Relaxed structures: amorphous Si61La39 oxynitride with 17% N

A learned potential made each cell by melting and quenching, and DFT then relaxed it at 0 K.

A cell of the glass, with its volume free (La14N10O52Si23), relaxed in r2SCAN+rVV10:
99
Lattice="11.1903 0 0 0 11.1903 0 0 0 11.1903" pbc="T T T"
O 2.468 4.457 0.053
N 8.743 0.907 0.188
La 6.506 4.294 0.316
O 1.532 6.92 0.378
O 9.162 9.21 0.464
Si 1.213 5.33 0.574
N 3.636 9.828 0.635
O 8.912 4.346 0.661
O 1.025 10.729 0.697
N 7.259 7.093 0.819
Si 3.527 3.546 1.026
Si 8.578 10.665 1.05
La 0.108 8.766 1.476
O 7.143 10.279 1.655
O 2.621 2.479 1.801
O 4.461 4.594 1.832
La 9.466 2.397 1.98
O 0.766 5.133 2.1
O 7.151 2.775 2.225
O 9.719 10.935 2.222
Si 3.777 9.543 2.276
Si 7.683 6.751 2.426
O 5.053 8.52 2.429
O 9.271 6.645 2.613
O 6.894 5.273 2.844
O 2.552 8.612 2.911
O 4.014 10.846 3.196
Si 7.205 3.772 3.509
Si 0.919 5.87 3.59
La 4.565 6.408 3.601
N 0.383 7.497 3.712
O 7.177 7.601 3.746
N 0.677 10.283 3.7
La 2.261 1.124 3.797
Si 10.301 10.901 3.801
La 6.583 9.978 3.876
O 10.465 1.36 3.999
O 8.715 3.708 4.056
O 2.439 5.789 4.104
Si 1.401 8.816 4.125
O 11.14 5.083 4.623
N 9.124 9.96 4.594
O 6.136 3.462 4.686
La 9.405 6.964 4.868
N 5.685 0.754 5.45
O 3.84 2.786 5.594
O 1.997 8.679 5.598
Si 5.43 2.382 5.709
O 4.9 9.342 5.693
O 2.953 0.092 5.784
O 1.345 2.583 5.791
La 10.291 3.122 5.8
O 4.777 6.716 5.847
Si 4.519 10.931 6.127
Si 9.484 9.711 6.231
O 10.532 8.486 6.508
Si 2.6 3.17 6.61
La 1.321 6.682 6.608
Si 4.673 8.041 6.747
O 10.125 11.156 6.713
O 2.616 4.779 6.868
O 8.065 9.256 6.945
O 10.267 5.386 6.999
O 5.762 2.827 7.291
O 8.061 6.693 7.311
O 8.069 4.023 7.361
O 3.31 8.04 7.634
La 1.992 10.162 7.683
O 4.388 10.778 7.743
Si 8.891 5.385 7.809
O 5.88 8.122 7.851
Si 7.503 8.117 7.997
O 10.521 2.234 8.097
Si 10.082 0.666 8.191
O 2.784 2.661 8.174
Si 6.84 3.509 8.356
O 8.583 0.439 8.704
La 3.799 5.13 8.869
O 6.087 4.808 9.024
O 1.719 6.452 9.028
O 0.094 11.175 9.015
La 4.737 1.243 9.314
O 9.005 5.21 9.403
N 7.825 8.217 9.593
N 7.11 2.511 9.664
N 2.629 0.359 9.806
La 1.08 1.945 9.875
Si 7.736 0.964 10.01
O 1.829 8.983 10.043
Si 2.334 7.437 10.158
O 6.465 11.108 10.168
O 3.907 7.098 10.336
O 0.055 4.676 10.81
Si 9.724 5.272 10.833
O 4.452 3.055 10.951
Si 8.483 7.798 11.02
La 5.664 8.867 10.987
Si 2.323 10.391 10.969
O 9.88 6.88 11.108

A cell of the glass, with its volume free (La15N11O52Si23), relaxed in r2SCAN+rVV10:
101
Lattice="11.2966 0 0 0 11.2966 0 0 0 11.2966" pbc="T T T"
La 2.737 3.148 0.404
La 0.601 6.234 0.552
O 0.575 3.696 0.732
O 7.3 3.766 0.706
O 4.141 8.967 0.68
Si 9.092 1.143 0.77
Si 8.059 5.243 0.755
Si 9.411 9.564 0.757
Si 6.51 2.366 0.902
O 4.277 0.194 0.994
O 10.897 8.735 0.956
O 9.967 11.078 1.045
O 1.841 10.199 1.195
N 7.543 1.127 1.38
N 9.619 5.034 1.468
O 2.583 5.236 1.521
Si 3.526 10.132 1.555
O 9.927 2.202 1.66
O 5.139 2.624 1.778
Si 10.619 3.674 1.758
O 7.221 6.099 1.944
O 8.36 9.186 1.895
Si 0.946 9.022 2.036
N 1.774 7.607 2.15
O 4.584 6.703 2.262
Si 2.983 6.464 2.579
Si 6.042 6.671 2.942
O 2.913 1.972 3.104
O 3.515 10.194 3.177
Si 4.516 2.229 3.26
O 11.089 3.779 3.309
O 6.357 8.274 3.277
O 0.337 9.756 3.326
Si 7.906 8.834 3.421
La 9.202 5.385 3.927
O 5.485 1.123 3.961
La 8.144 1.28 3.995
O 4.671 3.684 3.981
O 8.946 7.733 3.975
O 7.4 3.503 4.099
O 2.894 6.034 4.129
La 1.523 0.288 4.33
N 6.24 5.91 4.442
N 7.736 10.125 4.499
Si 6.059 4.251 4.616
La 1.645 4.293 4.803
La 5.151 10.278 4.825
N 11.177 6.168 4.988
O 10.171 0.293 5.096
La 10.828 8.59 5.297
O 9.444 2.672 5.734
O 1.436 9.743 5.902
O 3.353 0.024 6.116
Si 10.376 1.426 6.243
O 5.841 3.921 6.23
Si 7.852 9.914 6.203
O 0.697 1.608 6.271
O 3.198 3.031 6.25
Si 11.257 5.964 6.639
La 5.374 6.839 6.576
O 7.212 0.038 6.745
O 6.842 8.731 6.748
O 3.931 8.824 6.692
Si 2.751 9.93 6.82
O 9.249 9.512 6.935
Si 4.371 3.818 7.002
N 0.535 4.468 7.125
O 9.732 6.304 7.237
O 0.943 7.185 7.3
O 3.979 5.302 7.432
La 8.828 4.052 7.585
O 9.767 1.188 7.835
La 2.399 1.583 8.012
O 7.161 5.716 7.997
O 4.666 2.783 8.294
O 2.4 10.282 8.374
O 7.252 2.659 8.702
La 8.612 7.83 8.67
Si 0.572 4.257 8.807
Si 0.815 7.316 8.934
La 7.432 0.281 9.01
O 10.821 8.318 9.117
N 10.454 3.433 9.249
Si 10.404 1.796 9.291
O 5.805 7.237 9.348
Si 5.849 3.048 9.4
O 0.456 0.96 9.504
O 1.927 3.6 9.452
O 0.371 5.794 9.47
Si 6.622 5.845 9.564
La 4.082 8.616 9.764
O 5.285 10.798 9.773
O 5.638 4.571 9.906
N 1.892 7.868 10.071
La 0.729 10.058 10.172
O 3.146 1.14 10.256
O 9.241 1.303 10.407
N 7.976 5.991 10.542
O 8.842 9.548 10.545
Si 4.591 0.612 10.737
N 5.697 1.95 10.694

A cell of the glass, with its volume free (La14N10O50Si22), relaxed in r2SCAN+rVV10:
96
Lattice="11.0225 0 0 0 11.0225 0 0 0 11.0225" pbc="T T T"
Si 9.388 9.047 0.051
O 3.257 2.648 0.43
O 5.035 5.213 0.667
La 0.755 6.952 0.66
O 8.855 7.652 0.713
N 3.253 7.462 0.845
N 9.057 10.382 1.05
Si 10.389 0.43 1.156
Si 10.322 3.315 1.189
O 2.389 5.021 1.162
Si 4.569 8.475 1.186
O 0.909 2.958 1.311
Si 3.789 5.961 1.327
Si 2.427 3.449 1.55
La 2.781 0.423 1.648
O 9.652 1.865 1.639
La 7.073 1.186 1.744
O 5.939 7.852 1.869
O 10.205 4.689 2.065
O 4.125 9.695 2.15
O 0.368 0.045 2.46
O 4.831 1.465 2.768
O 10.775 7.184 2.885
La 8.172 8.387 2.919
O 3.848 6.044 2.96
O 2.799 3.067 3.084
Si 10.137 5.724 3.334
O 8.219 2.865 3.677
O 8.588 6.053 3.693
O 6.988 10.788 3.668
Si 4.183 2.449 3.845
O 5.083 3.862 3.862
Si 0.655 0.547 4.056
N 2.322 0.439 4.197
N 10.975 2.058 4.324
Si 4.23 5.238 4.283
La 4.615 8.55 4.397
O 0.012 5.258 4.583
Si 9.353 2.27 4.686
O 6.884 7.998 4.828
La 7.19 4.665 5.019
O 5.265 6.146 5.078
O 0.084 10.38 5.09
Si 7.161 0.394 5.177
O 3.017 4.887 5.235
O 2.72 7.742 5.21
O 9.023 9.081 5.339
N 8.823 0.81 5.377
La 0.641 7.552 5.404
O 6.439 1.853 5.512
N 3.876 2.092 5.532
La 1.317 3.515 5.709
Si 2.933 0.617 5.775
O 9.22 3.464 5.934
Si 9.704 10.498 5.948
Si 7.463 8.805 6.087
O 3.966 10.384 6.104
N 6.843 10.325 6.413
Si 5.276 2.462 6.538
O 5.589 4.034 6.719
O 5.044 8.166 6.868
O 1.95 0.786 7.055
O 1.179 5.832 7.076
La 3.765 6.118 7.292
O 7.971 8.02 7.435
Si 4.202 9.404 7.421
Si 9.645 3.641 7.509
N 9.719 10.334 7.632
O 0.06 2.958 7.712
O 9.736 5.229 7.853
O 5.455 1.809 8.004
N 10.696 7.812 8.026
Si 9.316 8.738 8.135
O 2.798 8.916 8.056
Si 0.06 6.184 8.224
O 8.491 2.93 8.415
La 7.298 0.495 8.623
O 3.105 3.974 8.584
O 5.054 10.238 8.563
La 1.113 10.254 8.864
O 5.215 5.937 9.027
O 8.565 9.077 9.622
La 1.314 3.246 9.653
La 5.105 3.704 9.707
O 0.675 5.746 9.673
Si 8.421 3.435 10.052
O 7.473 4.737 10.09
Si 4.677 10.4 10.143
La 6.674 6.836 10.392
O 3.116 10.688 10.409
O 7.497 2.214 10.612
N 9.974 3.583 10.622
O 5.149 8.937 10.728
O 5.717 0.428 10.772
O 10.991 8.905 10.752
O 0.387 0.633 10.924

A cell of the glass, with its volume free (La15N11O52Si23), relaxed in r2SCAN+rVV10:
101
Lattice="11.2361 0 0 0 11.2361 0 0 0 11.2361" pbc="T T T"
O 11.228 0.567 0.102
La 5.136 1.278 0.102
N 7.848 1.647 0.127
Si 9.504 5.545 0.409
N 11.175 5.803 0.542
Si 8.018 8.176 0.478
O 8.728 9.596 0.541
O 11.055 3.036 0.681
Si 0.83 4.37 0.78
O 3.843 6.579 1.06
O 4.813 9.016 1.24
O 5.337 3.234 1.27
Si 11.105 1.531 1.411
Si 8.092 1.576 1.78
O 3.944 0.584 1.927
N 6.452 5.406 1.906
Si 3.985 7.858 2.039
O 2.382 8.375 2.005
O 9.129 5.617 2.07
O 7.801 7.787 2.057
O 9.672 1.222 2.16
O 1.323 4.55 2.315
O 11.212 9.042 2.42
O 7.301 0.381 2.544
O 1.035 1.565 2.477
Si 6.179 3.858 2.508
O 7.581 2.905 2.644
Si 7.663 6.234 2.601
La 0.019 6.499 3.074
Si 1.436 9.237 3.057
La 9.055 9.95 3.261
Si 3.675 0.171 3.439
N 4.487 7.897 3.725
N 2.175 10.592 3.762
La 1.786 3.037 3.974
N 5.523 3.631 4.043
O 4.983 10.546 4.028
O 3.336 5.455 4.091
O 7.546 6.082 4.192
O 7.105 9.021 4.347
O 1.347 8.212 4.391
O 3.75 1.396 4.52
O 9.598 7.612 4.54
Si 5.514 9.085 4.529
La 6.506 1.464 4.602
O 10.331 3.018 4.713
O 10.902 10.734 4.842
Si 3.852 6.811 4.89
Si 4.492 4.509 4.951
O 0.518 5.13 5.077
Si 1.221 11.014 5.171
Si 8.54 6.669 5.312
O 8.314 11.198 5.277
O 1.33 1.308 5.742
Si 10.486 4.263 5.696
O 5.061 5.914 5.696
O 3.483 3.749 5.981
O 9.276 5.333 5.981
Si 1.653 8.375 6.016
N 2.934 7.294 6.235
O 5.377 8.98 6.176
La 9.989 1.277 6.312
O 7.922 2.465 6.498
N 1.758 10.023 6.52
O 7.769 7.214 6.629
La 7.741 9.582 6.716
O 0.341 7.722 6.764
La 3.476 1.545 7.009
O 5.749 1.283 7.154
O 10.944 3.783 7.194
La 1.582 5.345 7.24
Si 7.193 1.749 7.76
La 4.993 7.25 7.842
O 8.005 0.344 8.131
O 11.104 0.068 8.204
Si 1.297 10.436 8.214
O 2.354 3.288 8.332
Si 11.109 8.031 8.354
O 9.555 8.542 8.413
La 8.671 5.855 8.53
O 2.327 0.354 8.76
O 6.503 6.005 8.943
O 0.058 6.487 8.911
O 7.169 2.774 9.054
O 3.351 5.623 9.077
N 1.063 8.989 9.093
O 9.639 2.148 9.414
La 0.657 2.132 9.593
Si 3.079 4.051 9.604
O 4.438 3.271 9.938
O 4.194 8.173 9.955
La 9.393 10.926 10.02
Si 8.379 2.813 10.245
O 5.578 10.467 10.329
N 8.661 4.442 10.668
La 1.964 7.143 10.661
N 1.927 4.15 10.788
O 6.622 8.093 10.885
Si 5.236 9.017 10.882
La 5.568 5.244 11.001
O 8.887 6.978 11.014
